Relaxed structures from a DFT study of these cases:
- an N dangling bond (backed by two Si) with added H near the interface of Si3N4 on Si(001)
- an N dangling bond (backed by two Si) near the interface of Si3N4 on Si(001)

They can include metastable forms and reference structures, such as a clean host or a free molecule. Learned potentials proposed many of the starting structures, and made any amorphous part.

A periodic cell (H17N72Si163, charge +1), relaxed in r2SCAN:
252
Lattice="11.5491 0 0 0 11.5491 0 0.5542 0.4135 28.1478" pbc="T T T"
N 6.827 3.509 0.03
N 11.376 5.007 0.062
Si 6.541 8.932 0.062
N 6.538 10.621 0.13
H 0.085 5.971 0.239
N 4.011 3.924 0.461
N 4.141 0.218 0.577
Si 9.696 0.448 0.796
Si 9.915 4.534 0.978
Si 9.704 8.447 0.986
Si 2.451 3.453 1.139
Si 5.613 3.79 1.218
Si 2.533 11.517 1.244
Si 2.801 7.727 1.335
Si 5.63 11.409 1.418
Si 5.193 7.826 1.561
Si 9.963 2.36 2.22
Si 2.114 5.665 2.345
Si 9.766 6.373 2.375
Si 5.876 5.802 2.511
Si 9.624 10.201 2.485
Si 5.981 1.916 2.582
Si 2.157 9.641 2.587
Si 2.256 1.807 2.707
Si 5.711 9.678 2.938
Si 8.031 2.172 3.723
Si 0.183 6.065 3.707
Si 0.198 2.159 3.795
Si 7.87 6.055 3.771
Si 0.096 9.896 3.775
Si 3.96 5.78 3.891
Si 7.822 9.861 3.957
Si 4.138 1.942 4.057
Si 3.836 9.746 4.228
Si 0.194 4.123 5.117
Si 7.937 4.09 5.117
Si 0.176 7.939 5.148
Si 0.172 0.24 5.201
Si 7.9 0.287 5.225
Si 7.862 7.898 5.239
Si 4.054 3.941 5.306
Si 3.957 7.713 5.323
Si 4.01 0.138 5.497
Si 9.839 4.082 6.518
Si 9.818 0.205 6.602
Si 2.078 4.056 6.574
Si 6.032 4.055 6.56
Si 2.035 7.867 6.623
Si 5.944 7.865 6.597
Si 9.819 7.882 6.555
Si 2.023 0.229 6.695
Si 6.023 0.215 6.682
Si 9.832 2.178 7.918
Si 9.835 5.974 7.937
Si 9.825 9.797 7.949
Si 2.064 2.181 7.996
Si 5.998 2.175 7.981
Si 2.087 5.958 7.977
Si 5.995 5.961 7.953
Si 2.089 9.796 7.979
Si 5.996 9.789 7.968
Si 4.039 2.193 9.305
Si 7.933 2.186 9.317
Si 0.185 5.966 9.34
Si 4.057 5.998 9.3
Si 7.911 5.983 9.31
Si 0.188 9.784 9.35
Si 4.05 9.821 9.302
Si 7.908 9.781 9.337
Si 11.708 2.188 9.351
Si 4.059 0.225 10.606
Si 7.926 0.225 10.605
Si 11.747 0.216 10.625
Si 4.062 4.11 10.694
Si 7.912 4.105 10.713
Si 11.747 4.098 10.746
Si 4.071 7.906 10.699
Si 7.907 7.86 10.729
Si 11.758 7.859 10.74
Si 5.997 0.264 11.938
Si 9.835 0.178 11.97
Si 2.137 0.257 11.953
Si 2.161 4.146 12.078
Si 5.978 4.109 12.08
Si 9.823 4.12 12.09
Si 9.827 7.836 12.098
Si 2.164 7.89 12.094
Si 5.978 7.895 12.112
Si 9.847 2.116 13.275
Si 2.218 2.175 13.323
Si 9.836 9.81 13.347
Si 2.123 9.902 13.316
Si 6.069 9.933 13.318
Si 5.969 2.139 13.364
Si 2.192 6.006 13.573
Si 5.925 5.976 13.553
Si 9.832 5.977 13.58
Si 11.801 2.167 14.547
Si 4.104 10.044 14.548
Si 7.949 2.032 14.619
Si 11.748 9.845 14.69
Si 4.075 2.227 14.793
Si 7.967 9.851 14.753
Si 7.847 5.936 14.915
Si 11.809 6.033 14.939
Si 4.066 5.975 15.095
Si 11.794 0.29 15.909
Si 4.149 8.255 15.965
Si 4.126 0.284 16.092
Si 7.862 3.837 16.06
Si 11.795 3.945 16.066
Si 8.079 11.78 16.139
Si 7.809 7.948 16.172
Si 11.85 8.051 16.238
Si 4.038 3.866 16.551
Si 9.836 3.418 17.204
Si 2.097 0.255 17.321
Si 10.068 1.042 17.325
Si 9.765 8.376 17.359
Si 2.362 8.679 17.369
H 9.678 9.889 17.384
Si 6.11 11.718 17.401
Si 5.918 8.558 17.477
Si 6.183 3.257 17.645
Si 1.872 3.387 17.703
N 6.045 10.157 18.213
N 2.012 10.266 18.216
N 6.266 1.583 18.445
N 1.74 1.689 18.358
N 2.804 7.416 18.507
N 5.679 7.38 18.733
N 9.77 4.13 18.837
H 6.42 6.689 18.814
H 11.644 7.229 18.905
N 6.645 4.355 18.962
N 1.332 4.473 19.014
H 6.691 10.1 19.006
N 10.646 0.73 19.052
N 4.02 5.1 19.443
Si 4.209 6.826 19.396
Si 1.42 7.356 19.539
Si 0.717 1.329 19.733
Si 8.216 4.061 19.682
Si 9.77 8.559 19.707
Si 11.282 4.211 19.751
N 11.126 9.689 19.781
Si 1.264 10.129 19.79
Si 10.031 10.94 19.793
Si 6.397 1.673 20.203
Si 5.365 4.284 20.196
N 8.703 10.032 20.244
Si 2.474 4.917 20.276
N 11.777 2.72 20.508
N 1.814 8.765 20.508
N 7.809 2.586 20.581
N 5.086 2.685 20.689
N 1.41 11.578 20.745
N 1.756 6.36 20.83
H 3.961 10.251 20.829
N 8.396 4.969 21.139
N 9.18 7.656 21.05
N 4.199 7.15 21.189
H 5.981 8.492 21.241
N 10.957 4.958 21.299
N 5.97 0.532 21.486
Si 2.637 7.73 21.54
N 5.777 5.05 21.689
H 6.536 5.719 21.651
Si 9.595 6.049 21.748
Si 8.251 9.099 21.7
N 3.071 4.358 21.806
N 6.533 9.173 21.764
N 3.916 10.409 21.837
Si 11.181 3.31 21.983
Si 8.29 3.482 21.998
Si 4.865 1.77 22.141
Si 4.288 5.672 22.221
Si 2.575 11.488 22.193
N 3.143 1.559 22.317
Si 5.634 10.559 22.289
N 9.737 2.604 22.382
H 11.546 8.782 22.547
Si 2.483 3.082 22.815
H 11.007 11.445 22.828
N 11.275 7.932 23.032
N 0.795 2.95 23.145
N 2.395 8.069 23.111
N 8.915 9.456 23.279
N 9.312 6.337 23.471
N 7.996 3.738 23.711
N 5.407 2.004 23.802
N 2.04 10.825 23.763
N 10.847 11.444 23.83
N 8.184 0.879 23.88
Si 9.083 2.338 23.929
N 4.202 5.922 23.916
Si 1.089 7.402 23.914
Si 9.809 8.013 23.874
N 5.992 10.802 23.999
N 1.345 5.761 24.055
Si 9.182 11.02 24.212
H 4.386 7.889 24.279
Si 2.636 9.24 24.311
N 3.043 3.498 24.359
Si 6.546 0.849 24.451
H 0.574 5.242 24.464
Si 8.378 5.248 24.506
Si 2.802 5.178 24.735
N 4.266 8.809 24.693
Si 11.98 2.714 24.8
Si 0.768 11.513 24.781
N 7.037 6.247 24.885
Si 5.48 5.606 25.019
N 10.279 2.457 25.068
Si 4.432 2.765 25.06
N 1.375 8.414 25.307
Si 5.528 9.743 25.297
N 1.278 1.458 25.517
N 10.087 8.359 25.581
N 5.206 4.106 25.781
N 11.94 4.06 25.856
N 8.791 10.796 25.883
N 9.096 4.806 26.031
N 6.551 0.98 26.19
N 11.887 10.685 26.158
N 3.899 1.7 26.305
Si 10.312 3.666 26.254
N 6.964 8.806 26.284
Si 11.652 9.008 26.278
Si 6.759 7.041 26.443
Si 8.8 9.184 26.38
N 2.792 5.32 26.47
N 4.727 10.553 26.535
N 5.179 6.49 26.56
Si 2.282 1.694 26.936
Si 5.013 0.612 27.007
H 4.023 10.009 27.017
Si 7.98 11.916 27.041
Si 1.393 4.552 27.134
Si 4.417 5.039 27.065
H 10.334 3.222 27.645
Si 8.568 5.042 27.692
N 7.79 6.55 27.677
Si 11.983 11.057 27.837
N 9.018 1.319 27.892
N 2.035 3.165 27.923
N 11.589 9.226 28.04
N 2.02 11.869 28
H 7.713 2.952 28.125
H 8.361 7.281 28.091
H 2.98 8.331 28.051
N 8.821 8.972 28.087

A periodic cell (H17N72Si163, charge +2, net moment 1 μB), relaxed in r2SCAN:
252
Lattice="11.5491 0 0 0 11.5491 0 0.5542 0.4135 28.1478" pbc="T T T"
N 6.83 3.508 0.031
N 11.381 4.998 0.073
Si 6.539 8.931 0.052
N 6.545 10.622 0.138
H 0.069 5.972 0.223
N 4.011 3.915 0.462
N 4.14 0.213 0.581
Si 9.7 0.438 0.794
Si 9.914 4.528 0.972
Si 9.702 8.442 0.975
Si 2.451 3.445 1.134
Si 5.613 3.786 1.214
Si 2.532 11.517 1.243
Si 2.798 7.724 1.336
Si 5.631 11.407 1.418
Si 5.193 7.824 1.557
Si 9.958 2.353 2.229
Si 2.114 5.662 2.349
Si 9.764 6.369 2.38
Si 5.874 5.798 2.51
Si 9.624 10.185 2.494
Si 5.982 1.914 2.585
Si 2.152 9.634 2.593
Si 2.255 1.808 2.715
Si 5.709 9.668 2.941
Si 8.029 2.17 3.729
Si 0.182 6.059 3.705
Si 0.198 2.156 3.797
Si 7.867 6.052 3.77
Si 0.091 9.895 3.777
Si 3.959 5.775 3.891
Si 7.814 9.865 3.961
Si 4.139 1.943 4.058
Si 3.831 9.752 4.229
Si 0.191 4.122 5.125
Si 7.936 4.09 5.122
Si 0.17 0.238 5.206
Si 7.901 0.288 5.233
Si 0.174 7.935 5.152
Si 7.863 7.895 5.241
Si 4.053 3.938 5.313
Si 3.964 7.706 5.323
Si 4.011 0.136 5.504
Si 9.838 4.081 6.521
Si 9.816 0.207 6.607
Si 2.078 4.057 6.577
Si 6.033 4.054 6.563
Si 2.035 7.876 6.62
Si 5.945 7.869 6.599
Si 9.817 7.884 6.557
Si 2.021 0.232 6.697
Si 6.023 0.217 6.686
Si 9.832 2.178 7.923
Si 9.835 5.974 7.938
Si 2.065 2.181 7.999
Si 5.998 2.174 7.986
Si 2.093 5.961 7.975
Si 5.995 5.959 7.956
Si 2.094 9.801 7.98
Si 5.998 9.79 7.972
Si 9.828 9.8 7.952
Si 4.039 2.196 9.307
Si 7.932 2.188 9.32
Si 0.187 5.974 9.336
Si 4.058 6.004 9.3
Si 7.912 5.987 9.31
Si 0.189 9.787 9.35
Si 4.052 9.823 9.304
Si 7.91 9.783 9.339
Si 11.708 2.191 9.352
Si 4.062 0.227 10.606
Si 7.928 0.226 10.607
Si 11.752 0.219 10.624
Si 4.062 4.112 10.693
Si 7.912 4.106 10.712
Si 11.752 4.103 10.742
Si 0.215 7.864 10.739
Si 4.074 7.909 10.7
Si 7.91 7.863 10.729
Si 5.998 0.266 11.939
Si 9.838 0.181 11.97
Si 2.14 0.26 11.953
Si 5.978 4.114 12.078
Si 9.825 4.127 12.087
Si 2.162 4.151 12.076
Si 9.83 7.84 12.097
Si 2.168 7.893 12.095
Si 5.98 7.898 12.111
Si 9.852 2.121 13.271
Si 2.221 2.178 13.319
Si 9.841 9.814 13.345
Si 2.127 9.905 13.315
Si 6.073 9.933 13.317
Si 5.972 2.143 13.361
Si 2.194 6.01 13.572
Si 5.927 5.979 13.552
Si 9.836 5.981 13.577
Si 11.805 2.171 14.546
Si 4.107 10.046 14.549
Si 7.951 2.037 14.617
Si 11.752 9.848 14.69
Si 4.077 2.232 14.792
Si 7.97 9.853 14.753
Si 7.848 5.94 14.913
Si 11.812 6.036 14.938
Si 4.068 5.976 15.096
Si 11.797 0.293 15.906
Si 4.153 8.256 15.964
Si 4.129 0.288 16.088
Si 7.865 3.841 16.059
Si 11.798 3.948 16.064
Si 8.084 11.783 16.136
Si 7.813 7.95 16.17
Si 11.853 8.054 16.238
Si 4.04 3.869 16.55
Si 9.839 3.423 17.203
Si 2.101 0.258 17.322
Si 10.073 1.046 17.324
Si 9.768 8.378 17.359
Si 2.367 8.681 17.37
H 9.678 9.892 17.377
Si 6.112 11.72 17.4
Si 5.921 8.56 17.477
Si 6.185 3.259 17.645
Si 1.873 3.389 17.704
N 6.049 10.159 18.208
N 2.016 10.268 18.213
N 6.269 1.584 18.442
N 1.741 1.691 18.355
N 2.806 7.417 18.505
N 5.681 7.382 18.73
N 9.772 4.132 18.835
H 6.426 6.697 18.822
H 11.646 7.231 18.902
N 10.648 0.732 19.049
N 6.646 4.356 18.961
N 1.333 4.474 19.013
H 6.677 10.103 19.015
N 4.021 5.1 19.443
Si 4.211 6.827 19.395
Si 1.421 7.357 19.538
Si 0.719 1.331 19.733
Si 8.217 4.062 19.681
Si 9.771 8.562 19.707
Si 11.283 4.212 19.752
N 11.127 9.691 19.777
Si 1.266 10.13 19.788
Si 10.033 10.943 19.793
Si 6.399 1.673 20.203
Si 5.365 4.284 20.196
N 8.706 10.035 20.244
Si 2.475 4.917 20.276
N 11.778 2.721 20.509
N 1.817 8.766 20.506
N 7.81 2.587 20.58
N 5.086 2.684 20.687
N 1.41 11.579 20.743
N 1.758 6.361 20.828
H 3.957 10.239 20.832
N 9.18 7.658 21.048
N 8.396 4.97 21.137
N 4.202 7.15 21.19
N 10.957 4.959 21.299
H 5.974 8.483 21.256
N 5.971 0.532 21.487
Si 2.639 7.73 21.537
N 5.777 5.048 21.691
H 6.537 5.716 21.652
Si 9.595 6.05 21.745
Si 8.248 9.1 21.697
N 3.07 4.358 21.807
N 6.531 9.174 21.76
N 3.915 10.408 21.839
Si 11.18 3.311 21.983
Si 8.29 3.484 21.996
Si 4.863 1.77 22.138
Si 4.288 5.671 22.221
Si 2.574 11.488 22.191
N 3.142 1.559 22.318
Si 5.632 10.559 22.287
N 9.736 2.604 22.382
H 11.546 8.776 22.537
Si 2.482 3.081 22.814
H 11.008 11.442 22.828
N 11.274 7.931 23.029
N 0.793 2.95 23.147
N 2.395 8.068 23.11
N 8.912 9.456 23.279
N 9.309 6.338 23.468
N 7.994 3.74 23.711
N 5.405 2.003 23.803
N 2.038 10.824 23.763
N 10.845 11.445 23.831
N 8.182 0.878 23.881
Si 9.08 2.338 23.927
N 4.2 5.921 23.918
Si 1.088 7.4 23.91
Si 9.807 8.013 23.869
N 5.989 10.801 24
N 1.343 5.759 24.056
Si 9.181 11.02 24.208
H 4.381 7.886 24.286
Si 2.634 9.239 24.307
Si 6.545 0.848 24.448
N 3.04 3.495 24.361
H 0.567 5.238 24.451
Si 8.375 5.251 24.501
Si 2.8 5.175 24.734
N 4.261 8.808 24.698
Si 11.975 2.711 24.801
Si 0.766 11.51 24.779
N 7.034 6.248 24.887
Si 5.478 5.604 25.018
N 10.273 2.456 25.071
Si 4.431 2.763 25.058
N 1.374 8.411 25.305
Si 5.524 9.743 25.295
N 1.273 1.455 25.52
N 10.085 8.356 25.579
N 5.206 4.102 25.782
N 11.935 4.055 25.861
N 8.792 10.795 25.883
N 9.093 4.812 26.029
N 6.552 0.977 26.192
Si 10.306 3.669 26.25
N 11.887 10.681 26.158
N 3.899 1.698 26.307
N 6.963 8.805 26.289
Si 11.65 9.004 26.271
Si 6.755 7.039 26.444
Si 8.801 9.182 26.375
N 2.79 5.315 26.472
N 4.733 10.548 26.545
N 5.177 6.486 26.565
Si 2.28 1.691 26.932
Si 5.013 0.61 27.004
H 4.013 10.01 27.009
Si 7.982 11.913 27.036
Si 1.393 4.548 27.133
Si 4.416 5.034 27.062
H 10.308 3.232 27.647
Si 8.565 5.046 27.687
N 7.783 6.55 27.685
Si 11.987 11.046 27.834
N 9.021 1.31 27.899
N 2.033 3.16 27.925
N 11.591 9.218 28.039
N 2.017 11.867 28.006
H 7.71 2.95 28.116
H 8.36 7.28 28.092
H 2.972 8.326 28.053
N 8.821 8.972 28.085

A periodic cell (H17N72Si163, charge +3), relaxed in r2SCAN:
252
Lattice="11.5491 0 0 0 11.5491 0 0.5542 0.4135 28.1478" pbc="T T T"
N 6.831 3.507 0.032
Si 6.536 8.931 0.044
N 11.39 4.99 0.087
N 6.551 10.623 0.145
H 0.056 5.973 0.208
N 4.01 3.908 0.464
N 4.14 0.209 0.585
Si 9.703 0.429 0.792
Si 9.914 4.522 0.968
Si 9.701 8.439 0.966
Si 2.451 3.435 1.129
Si 5.612 3.783 1.211
Si 2.532 11.517 1.242
Si 2.796 7.722 1.336
Si 5.631 11.405 1.417
Si 5.192 7.823 1.553
Si 9.956 2.346 2.237
Si 2.113 5.66 2.354
Si 9.762 6.366 2.385
Si 5.872 5.796 2.51
Si 9.623 10.171 2.502
Si 5.983 1.912 2.588
Si 2.147 9.628 2.598
Si 2.254 1.807 2.722
Si 5.706 9.661 2.944
Si 8.027 2.167 3.734
Si 0.18 6.054 3.703
Si 0.198 2.154 3.8
Si 7.865 6.05 3.769
Si 0.086 9.894 3.779
Si 3.959 5.771 3.892
Si 7.808 9.867 3.965
Si 4.139 1.943 4.058
Si 3.826 9.756 4.23
Si 0.189 4.121 5.131
Si 7.934 4.088 5.127
Si 0.167 0.237 5.211
Si 7.9 0.287 5.24
Si 0.172 7.931 5.156
Si 7.862 7.891 5.245
Si 4.053 3.935 5.319
Si 3.969 7.7 5.323
Si 4.01 0.133 5.509
Si 9.836 4.08 6.525
Si 9.814 0.208 6.611
Si 2.077 4.059 6.58
Si 6.033 4.054 6.566
Si 2.034 7.883 6.617
Si 5.944 7.871 6.603
Si 9.814 7.886 6.559
Si 2.018 0.236 6.698
Si 6.021 0.217 6.69
Si 9.831 2.177 7.928
Si 9.834 5.974 7.94
Si 2.065 2.181 8.002
Si 5.997 2.172 7.99
Si 2.097 5.963 7.973
Si 5.994 5.957 7.96
Si 2.098 9.804 7.981
Si 5.999 9.79 7.976
Si 9.83 9.802 7.954
Si 4.038 2.198 9.307
Si 7.93 2.19 9.322
Si 0.187 5.981 9.334
Si 4.056 6.009 9.301
Si 7.913 5.99 9.311
Si 0.188 9.79 9.35
Si 4.052 9.824 9.305
Si 7.911 9.784 9.34
Si 11.707 2.194 9.352
Si 4.064 0.228 10.604
Si 7.929 0.226 10.608
Si 11.757 0.222 10.623
Si 4.062 4.113 10.691
Si 7.912 4.106 10.712
Si 11.755 4.106 10.737
Si 0.22 7.869 10.737
Si 4.076 7.911 10.7
Si 7.912 7.866 10.728
Si 5.997 0.268 11.939
Si 9.84 0.185 11.968
Si 2.142 0.262 11.952
Si 5.977 4.119 12.076
Si 9.827 4.133 12.083
Si 2.162 4.156 12.075
Si 9.833 7.844 12.095
Si 2.171 7.895 12.095
Si 5.981 7.9 12.11
Si 9.856 2.125 13.266
Si 2.225 2.182 13.315
Si 9.846 9.818 13.341
Si 2.13 9.907 13.312
Si 6.077 9.933 13.314
Si 5.973 2.146 13.357
Si 2.196 6.013 13.57
Si 5.928 5.982 13.55
Si 9.839 5.985 13.574
Si 11.809 2.175 14.546
Si 4.109 10.047 14.549
Si 7.951 2.042 14.614
Si 11.756 9.85 14.689
Si 4.078 2.237 14.791
Si 7.972 9.857 14.751
Si 7.85 5.943 14.91
Si 11.815 6.039 14.937
Si 4.069 5.979 15.095
Si 11.799 0.297 15.902
Si 4.156 8.256 15.961
Si 8.09 0.238 16.13
Si 4.131 0.292 16.083
Si 7.868 3.845 16.057
Si 11.8 3.953 16.062
Si 7.819 7.953 16.165
Si 11.855 8.057 16.237
Si 4.042 3.873 16.55
Si 9.842 3.428 17.203
Si 2.103 0.259 17.323
Si 10.078 1.05 17.325
Si 9.769 8.383 17.361
Si 2.371 8.683 17.37
H 9.677 9.896 17.369
Si 6.114 11.723 17.399
Si 5.924 8.559 17.475
Si 6.188 3.26 17.646
Si 1.874 3.391 17.706
N 6.055 10.16 18.199
N 2.018 10.269 18.209
N 6.272 1.585 18.439
N 1.742 1.693 18.352
N 2.808 7.418 18.502
N 5.682 7.381 18.724
N 9.773 4.134 18.834
H 6.431 6.7 18.823
H 11.65 7.231 18.896
N 10.649 0.734 19.045
N 6.647 4.356 18.96
N 1.334 4.474 19.012
H 6.661 10.104 19.023
N 4.023 5.099 19.442
Si 4.214 6.826 19.394
Si 1.424 7.356 19.535
Si 0.721 1.333 19.734
Si 8.218 4.063 19.68
Si 9.771 8.566 19.709
Si 11.284 4.214 19.753
N 11.129 9.692 19.773
Si 1.267 10.131 19.787
Si 10.035 10.945 19.794
Si 6.401 1.673 20.204
Si 5.366 4.283 20.197
N 8.708 10.04 20.247
Si 2.477 4.917 20.276
N 11.779 2.722 20.509
N 1.82 8.767 20.502
N 7.812 2.588 20.578
N 5.086 2.682 20.685
N 1.412 11.58 20.741
N 1.761 6.362 20.826
H 3.955 10.238 20.833
N 9.179 7.659 21.047
N 8.396 4.971 21.136
N 4.206 7.151 21.188
N 10.958 4.96 21.299
H 5.964 8.464 21.288
N 5.972 0.532 21.487
Si 2.642 7.732 21.535
N 5.777 5.047 21.692
H 6.537 5.715 21.652
Si 9.595 6.051 21.743
Si 8.246 9.1 21.696
N 3.071 4.357 21.807
N 6.529 9.175 21.757
N 3.914 10.408 21.839
Si 11.179 3.311 21.984
Si 8.289 3.485 21.995
Si 4.863 1.769 22.137
Si 4.289 5.671 22.222
Si 2.575 11.488 22.191
N 3.142 1.56 22.318
Si 5.631 10.559 22.285
N 9.735 2.605 22.383
H 11.546 8.773 22.532
Si 2.48 3.081 22.815
H 11.008 11.44 22.83
N 11.273 7.93 23.026
N 0.791 2.95 23.149
N 2.396 8.066 23.108
N 8.911 9.456 23.279
N 9.307 6.339 23.466
N 7.992 3.741 23.711
N 5.405 2.002 23.803
N 2.038 10.823 23.763
N 10.844 11.445 23.832
N 8.181 0.878 23.883
Si 9.078 2.339 23.926
N 4.199 5.92 23.919
Si 1.087 7.398 23.905
Si 9.806 8.013 23.866
N 5.987 10.802 24.001
N 1.342 5.756 24.055
Si 9.18 11.019 24.205
H 4.378 7.884 24.291
Si 2.632 9.238 24.304
Si 6.544 0.848 24.447
N 3.038 3.493 24.363
H 0.562 5.236 24.44
Si 8.373 5.254 24.497
Si 2.798 5.173 24.733
N 4.259 8.807 24.701
Si 11.972 2.709 24.802
Si 0.765 11.508 24.778
N 7.031 6.25 24.889
Si 5.477 5.603 25.018
N 10.269 2.456 25.074
Si 4.43 2.762 25.056
N 1.373 8.407 25.302
Si 5.522 9.744 25.293
N 1.27 1.453 25.522
N 10.085 8.353 25.579
N 5.206 4.1 25.784
N 11.933 4.052 25.867
N 8.794 10.795 25.884
N 9.091 4.818 26.029
N 6.553 0.975 26.194
Si 10.302 3.672 26.247
N 11.888 10.677 26.158
N 3.899 1.695 26.309
N 6.963 8.805 26.293
Si 11.65 8.999 26.265
Si 6.753 7.037 26.445
Si 8.802 9.18 26.372
N 2.789 5.312 26.474
N 5.176 6.484 26.57
N 4.739 10.544 26.554
Si 2.28 1.687 26.928
Si 5.014 0.608 27.003
H 4.006 10.011 27.002
Si 7.984 11.911 27.033
Si 1.394 4.543 27.133
Si 4.415 5.03 27.061
H 10.289 3.24 27.65
Si 8.563 5.048 27.684
N 7.777 6.551 27.692
Si 11.99 11.036 27.832
N 9.023 1.304 27.906
N 2.033 3.155 27.927
N 11.593 9.211 28.038
N 2.015 11.866 28.01
H 7.705 2.949 28.106
H 8.36 7.281 28.09
H 2.964 8.321 28.055
N 8.821 8.972 28.084
